Relaxed structures from a DFT study of the aqueous oxidation of the Si-Si bond of SiH(OSiH3)2-SiH3 (a cluster model of silicon's native oxide) by peracetic acid; 3 further explicit waters, multistep oxidation

They can include metastable forms and fragments. Learned potentials proposed many of the starting structures.

The products' complex (2 C, 20 H, 8 O and 4 Si atoms, singlet), relaxed in B3LYP-D4 in a continuum of water:
34
pbc="F F F"
Si -2.431 -2.313 0.076
O -2.451 -0.726 0.521
Si -1.77 0.573 1.207
O -1.263 1.601 0.032
Si -1.859 2.305 -1.351
Si 0.462 0.137 3.433
O -0.481 0.15 2.085
O 0.607 -1.272 -0.746
C 1.46 -1.523 0.105
C 1.692 -2.9 0.654
O 2.236 -0.599 0.636
O 2.091 2.417 -2.532
O 0.745 0.126 -3.121
O 1.623 1.848 0.094
H -2.153 -2.424 -1.373
H -3.777 -2.867 0.357
H -1.42 -3.056 0.86
H -2.772 1.25 2.041
H -0.864 3.301 -1.797
H -2.057 1.27 -2.392
H -3.152 2.962 -1.048
H 1.567 1.109 3.276
H 1.003 -1.227 3.617
H -0.362 0.511 4.609
H 1.831 2.113 -0.839
H 1.236 -3.656 0.004
H 1.224 -2.954 1.651
H 2.767 -3.091 0.781
H -0.167 0.22 -3.436
H 1.564 1.636 -2.841
H 0.668 -0.313 -2.243
H 0.647 1.85 0.14
H 1.572 3.192 -2.796
H 1.986 0.348 0.337

An intermediate (2 C, 20 H, 8 O and 4 Si atoms, singlet), relaxed in B3LYP-D4 in a continuum of water:
34
pbc="F F F"
Si -2.175 1.886 -2.181
O -0.82 1.063 -1.708
Si -0.448 0.448 -0.01
O -2.032 0.737 0.46
Si -2.839 1.28 1.781
Si 1.095 2.224 0.202
O 0.136 -0.045 1.657
O -0.516 -1.264 2.12
C 0.309 -2.313 2.194
C -0.399 -3.524 2.727
O 1.487 -2.281 1.878
O 2.506 -1.141 -2.355
O 0.936 0.503 -3.378
O 3.029 -0.679 0.222
H -3.382 1.026 -2.186
H -1.922 2.347 -3.571
H -2.423 3.073 -1.329
H -0.212 -0.915 -0.54
H -3.12 0.177 2.732
H -4.126 1.853 1.318
H -2.062 2.334 2.481
H 1.89 2.309 1.457
H 2.055 2.215 -0.936
H 0.326 3.5 0.09
H 3.907 -1.029 0.438
H 0.062 -3.795 3.69
H -0.241 -4.358 2.027
H -1.472 -3.347 2.869
H 1.607 -0.19 -2.93
H 2.675 -0.984 -1.381
H 0.18 0.758 -2.671
H 1.438 1.312 -3.582
H 2.134 -2.035 -2.418
H 2.415 -1.146 0.834
